Relaxed structures: amorphous Co77P16Hf7

A learned potential made each cell by melting and quenching, and DFT then relaxed it at 0 K.

A cell of the glass, with its volume free (Co76Hf7P16), relaxed in r2SCAN:
99
Lattice="10.4682 0 0 0 10.4682 0 0 0 10.4682" pbc="T T T"
Co 0.485 9.755 0.045
Co 4.383 5.353 0.099
P 0.836 3.376 0.24
P 6.684 6.103 0.635
Co 2.75 9.336 0.573
Co 7.377 0.935 0.677
P 4.18 1.707 0.696
Co 1.806 1.48 0.81
Co 1.838 5.191 0.773
Co 4.974 10.163 0.911
Co 8.931 3.058 0.974
Hf 6.357 3.432 1.027
Co 5.146 7.705 0.983
P 9.814 8.069 0.989
Hf 9.563 5.48 1.366
Co 8.917 9.934 1.624
Co 1.363 7.428 1.675
Co 7.684 7.737 1.729
Co 10.247 1.247 1.925
P 3.393 6.333 1.878
P 6.681 9.649 2.063
Hf 3.336 3.62 2.315
Co 3.282 0.475 2.449
Co 5.51 5.51 2.398
Co 1.157 9.674 2.389
Co 0.606 3.408 2.475
Co 5.455 1.487 2.552
Co 3.521 8.462 2.651
Co 7.706 4.331 3.103
Co 9.865 7.859 3.219
Hf 8.024 1.597 3.303
Co 1.154 5.588 3.302
P 7.88 6.448 3.441
Co 1.509 1.408 3.526
Co 5.92 7.617 3.672
Co 5.173 9.973 3.731
Co 5.754 3.314 3.766
Co 7.967 9.268 3.817
P 9.669 4.183 4.015
Co 3.634 6.246 4.066
Co 10.182 10.206 4.115
Co 1.534 7.763 4.35
Co 2.56 9.944 4.434
Co 3.804 1.678 4.669
Co 1.821 3.43 4.675
P 3.875 4.177 4.85
Co 6.1 5.469 4.81
P 4.136 8.204 4.86
Co 10.164 2.231 4.96
Co 9.987 6.397 4.997
Co 6.004 1.184 5.247
Co 7.879 3.188 5.476
Co 7.718 7.143 5.496
Co 6.644 9.272 5.616
Co 1.871 5.537 5.71
Co 8.201 0.643 5.797
Co 9.287 8.775 5.99
Co 5.521 3.372 6.1
Co 4.388 9.954 6.132
P 10.286 0.394 6.236
Co 1.898 1.277 6.154
Co 1.262 9.265 6.23
Co 9.86 4.484 6.318
Co 4.296 5.499 6.528
Co 5.516 7.545 6.666
Co 3.008 7.583 6.698
P 1.005 3.24 6.81
Co 3.154 3.347 6.939
Co 0.613 7.094 6.949
Co 6.954 5.63 7.109
Co 4.476 1.476 7.408
Co 6.926 1.978 7.386
Co 9.536 2.101 7.485
P 2.755 10.251 7.519
Co 6.472 10.262 7.632
P 8.175 3.932 7.7
Co 7.596 8.203 7.762
Co 9.192 6.169 7.975
Co 0.613 0.18 8.302
P 9.83 8.432 8.348
Hf 1.904 5.208 8.478
P 4.158 6.484 8.468
Hf 5.374 4.003 8.556
Co 1.41 2.32 8.741
Co 1.741 8.572 8.656
Co 8.559 10.395 8.787
Hf 4.613 8.994 8.926
Co 9.958 4.054 9.125
Co 6.198 6.765 9.083
Co 7.853 2.43 9.404
Co 3.115 0.59 9.486
Co 5.657 1.233 9.466
Co 7.744 4.884 9.675
Co 0.388 6.932 9.788
Co 3.291 3.213 9.911
Co 8.429 7.327 9.896
Co 9.942 1.439 10.01
Co 6.912 9.167 10.083
Co 2.835 7.166 10.168

A cell of the glass, with its volume free (Co78Hf7P16), relaxed in r2SCAN:
101
Lattice="10.5078 0 0 0 10.5078 0 0 0 10.5078" pbc="T T T"
Co 9.183 1.394 0.28
Co 4.905 1.901 0.347
P 3.826 10.444 0.279
Co 3.47 6.053 0.6
Co 5.935 9.923 0.701
Co 1.447 7.127 1.009
Co 5.381 4.126 1.182
Hf 0.757 2.669 1.337
Co 8.027 5.806 1.256
Co 7.85 8.261 1.314
Co 10.16 9.687 1.327
Co 7.059 2.227 1.407
P 8.02 10.499 1.387
Co 5.583 6.793 1.54
Co 3.707 8.653 1.569
Co 2.079 0.373 1.679
Co 10.445 5.281 1.752
Co 8.814 3.532 1.882
P 2.039 4.971 2.007
Co 3.264 2.588 2.065
P 1.442 8.794 2.338
Co 4.466 0.52 2.394
Co 9.906 7.546 2.551
Co 9.451 1.2 2.82
Co 4.127 4.942 2.845
Co 6.665 4.821 2.944
Co 2.984 7.037 3.021
Co 5.793 8.774 2.954
Co 6.795 0.618 3.074
Co 5.366 2.664 3.133
Co 7.564 7.04 3.283
Co 8.371 9.382 3.435
P 9.038 5.334 3.484
Co 2.955 9.723 3.641
Co 1.398 1.348 3.712
Co 10.498 3.387 3.868
Co 0.261 9.78 3.937
Co 2.405 3.739 3.987
Co 0.773 5.828 4.043
Co 5.252 6.638 3.96
Hf 7.806 2.869 4.297
P 5.227 10.432 4.396
Co 3.663 1.638 4.562
Co 5.225 4.391 4.832
Co 9.39 7.475 4.941
Co 1.573 7.891 4.856
Co 3.02 5.884 5.074
Co 4.024 8.324 5.121
Co 9.95 1.281 5.301
Co 7.188 5.765 5.337
Hf 6.754 8.349 5.505
P 9.073 9.714 5.51
Co 7.299 0.475 5.562
Co 9.382 4.901 5.649
Co 2.345 10.404 5.707
Co 1.672 2.341 5.808
Co 5.535 2.325 5.932
Co 1.164 4.569 6.017
Co 3.63 3.848 6.373
Co 4.861 6.243 6.43
Co 0.512 9.334 6.454
Co 4.873 10.428 6.466
Co 8.139 2.566 6.703
Co 0.19 6.97 6.946
P 10.292 2.814 6.972
Co 2.629 7.464 6.977
Co 3.393 1.544 7.194
P 4.773 8.399 7.246
P 8.524 6.241 7.25
Hf 6.45 4.326 7.396
Co 8.788 8.473 7.4
P 6.493 1.282 7.555
Co 1.18 0.932 7.708
P 1.531 5.612 7.921
Hf 9.087 0.549 7.964
Co 6.552 7.098 7.964
Co 2.851 9.653 7.967
Co 10.045 4.703 8.097
Co 6.69 9.589 8.1
Co 2.113 3.422 8.174
Co 3.621 5.414 8.496
Co 4.496 2.934 8.65
Co 0.312 9.071 8.694
Co 4.782 0.412 8.889
Co 8.357 3.004 9.178
Co 1.884 7.329 9.245
Co 0.237 2.625 9.275
Co 7.939 5.428 9.254
Co 6.998 1.043 9.689
Hf 4.453 8.003 9.705
Co 2.574 1.479 9.794
Co 5.498 5.412 9.771
Co 8.327 9.443 9.849
P 6.379 3.344 9.871
P 0.505 0.504 9.991
Hf 9.761 7.113 10.001
Co 1.275 5.009 10.078
P 6.953 7.151 10.163
P 9.587 4.384 10.355
Co 1.917 9.374 10.38
Co 3.279 3.757 10.473

A cell of the glass, with its volume free (Co76Hf7P16), relaxed in r2SCAN:
99
Lattice="10.4487 0 0 0 10.4487 0 0 0 10.4487" pbc="T T T"
Co 5.761 4.93 0.15
P 5.103 9.728 0.129
P 5.997 2.76 0.169
Co 4.283 1.31 0.29
Co 9.543 4.078 0.337
Hf 2.4 9.716 0.287
Hf 1.764 4.278 0.531
Co 2.092 6.868 0.563
Co 7.641 6.244 0.7
P 4.141 6.15 0.847
Co 9.957 6.397 1.132
Co 8.913 8.541 1.092
Co 8.531 1.02 1.319
Co 2.047 1.754 1.356
Co 0.156 10.35 1.446
Co 7.468 3.731 1.513
Co 5.541 7.783 1.46
Co 4.298 3.527 1.69
P 10.418 2.428 1.758
Co 6.957 9.665 1.847
Co 6.129 1.5 2.036
Co 0.808 8.212 2.178
Co 4.521 10.009 2.167
Co 3.324 7.997 2.443
Co 5.787 5.62 2.545
P 1.089 5.929 2.648
P 3.763 1.697 2.697
Co 3.199 5.524 2.695
Co 9.988 4.372 2.753
Co 7.56 7.447 2.753
Co 2.236 0.018 3.021
P 7.969 5.191 3.098
Co 8.577 2.476 3.232
Co 9.095 9.304 3.23
Co 1.44 2.623 3.543
Co 10.257 0.872 3.736
Co 7.445 0.378 3.806
Co 5.789 8.741 3.844
Hf 6.213 3.004 4.11
Co 4.794 0.582 4.244
P 4.622 4.962 4.287
Co 1.919 7.029 4.338
Co 0.705 9.219 4.289
P 3.024 8.974 4.423
Co 3.57 3.031 4.524
Hf 9.71 6.783 4.492
Co 0.917 4.752 4.744
Co 4.353 7.12 4.657
Co 6.839 6.152 4.809
Co 8.702 4.2 5.047
Co 7.843 8.525 5.022
Co 0.006 2.548 5.399
Co 8.282 1.722 5.461
Hf 2.228 0.789 5.684
Co 3.046 5.286 5.776
Co 6.584 10.283 5.907
P 2.003 3.368 6.098
Co 4.241 9.475 6.16
Hf 9.653 10.028 6.155
Co 4.94 1.401 6.35
Co 5.992 7.909 6.276
Co 1.752 8.64 6.341
Co 5.318 5.349 6.484
P 1.36 6.5 6.5
Co 6.656 2.904 6.613
P 7.555 4.907 6.806
Co 8.281 6.971 6.812
Co 10.024 5.347 6.918
Co 4.064 3.445 7.146
Co 3.827 7.158 7.147
Co 9.011 3.099 7.309
Co 7.595 0.916 7.727
Co 10.26 7.874 7.687
Co 1.117 2.238 7.78
Co 7.754 8.96 7.766
Co 1.908 4.732 7.972
P 3.119 9.202 8.043
Co 3.434 0.878 8.141
P 9.722 1.186 8.208
Co 5.538 9.747 8.24
Co 1.007 10.114 8.343
Co 6.044 4.098 8.504
Co 5.566 1.827 8.566
Hf 6.176 6.754 8.583
Co 1.996 7.376 8.639
P 10.418 3.93 8.783
Co 8.338 5.076 8.882
Co 3.754 5.674 9.137
Co 0.233 6.036 9.407
Co 8.738 7.387 9.356
Co 3.875 3.399 9.482
Co 8.069 2.539 9.609
Co 9.089 10.049 9.619
P 2.313 1.859 9.67
Co 4.152 8.011 9.713
Co 6.795 0.587 10.126
Co 0.149 1.718 10.131
Co 0.3 8.332 10.141
Co 6.949 8.617 10.106

A cell of the glass, with its volume free (Co78Hf7P16), relaxed in r2SCAN:
101
Lattice="10.5328 0 0 0 10.5328 0 0 0 10.5328" pbc="T T T"
Co 3.683 9.069 0.007
Co 2.566 5.172 0.61
Co 6.529 6.341 0.557
Co 4.134 6.939 0.736
P 8.14 8.279 0.703
Hf 1.555 0.463 0.831
Co 1.681 7.897 0.922
Co 4.547 0.299 1.164
Co 3.235 2.642 1.167
Co 5.974 8.604 1.224
Co 6.97 0.253 1.327
P 9.149 0.831 1.301
Co 8.538 4.876 1.352
Co 9.634 6.934 1.429
Co 7.61 2.568 1.475
Co 10.067 9.317 1.735
Hf 10.309 3.163 1.842
P 0.887 5.747 1.976
Co 6.113 4.373 2.082
P 3.958 4.949 2.275
P 5.628 1.768 2.433
Co 3.813 8.827 2.364
Co 7.691 6.511 2.724
Co 5.25 6.715 2.753
Co 2.715 6.781 2.947
Co 8.06 8.965 2.9
Co 10.494 0.799 3.023
Co 1.687 9.348 2.998
Co 3.489 0.778 3.112
P 1.786 2.065 3.104
Co 1.999 4.239 3.082
Co 0.328 7.514 3.281
Co 4.245 3.132 3.471
Co 5.705 9.983 3.487
Co 7.972 3.956 3.615
Co 9.939 5.184 3.584
Hf 7.929 1.182 3.79
P 6.584 7.99 4.218
Co 6.536 5.842 4.63
Co 4.447 7.86 4.648
Co 9.826 2.762 4.748
P 5.88 3.759 4.729
P 3.401 9.787 4.657
Co 1.652 0.473 4.795
Hf 10.097 9.445 4.791
Co 8.685 7.174 4.929
Co 5.259 1.553 5.034
Co 2.488 2.733 5.119
Hf 3.49 5.339 5.126
P 0.364 6.453 5.199
Co 1.988 8.054 5.223
Co 7.563 9.506 5.368
Co 0.769 4.362 5.541
Co 8.808 4.842 5.739
Co 5.1 9.893 5.99
Co 7.419 2.887 6.064
Co 9.236 0.95 6.194
P 6.97 0.78 6.351
P 0.887 1.775 6.401
Co 6.284 7.556 6.548
Co 4.341 3.186 6.603
Co 6.013 5.017 6.641
Co 3.139 0.971 6.835
Co 10.426 7.779 6.783
Co 1.824 6.136 6.993
Co 3.995 7.405 6.96
Co 0.853 10.124 6.997
Co 9.825 2.978 7.438
Co 2.048 3.616 7.355
Co 8.354 6.757 7.372
P 1.958 8.286 7.468
Co 8.88 9.353 7.496
Co 5.247 1.279 7.842
Co 6.592 9.605 7.766
Co 7.982 4.391 7.94
Co 10.271 5.314 7.915
Co 4.001 5.279 8.032
Co 4.029 9.519 8.102
Co 5.745 3.539 8.461
Co 1.45 1.483 8.567
Co 6.336 5.911 8.71
Hf 7.678 1.673 8.841
P 10.371 10.508 8.897
P 1.848 5.078 8.982
Co 3.55 3.042 9.109
Co 5.083 7.724 9.212
Co 7.395 8.053 9.194
Co 2.615 7.132 9.308
Co 1.846 9.568 9.258
Hf 10.322 7.905 9.435
Co 3.614 0.821 9.562
P 9.427 3.87 9.692
Co 8.543 6.041 9.736
Co 5.857 10.177 9.825
Co 9.897 1.786 10.028
Co 8.627 10.077 10.076
Co 1.444 3.142 10.19
Co 7.122 4.088 10.269
Co 4.842 4.699 10.416
Co 0.256 5.403 10.444
Co 5.519 2.213 10.508
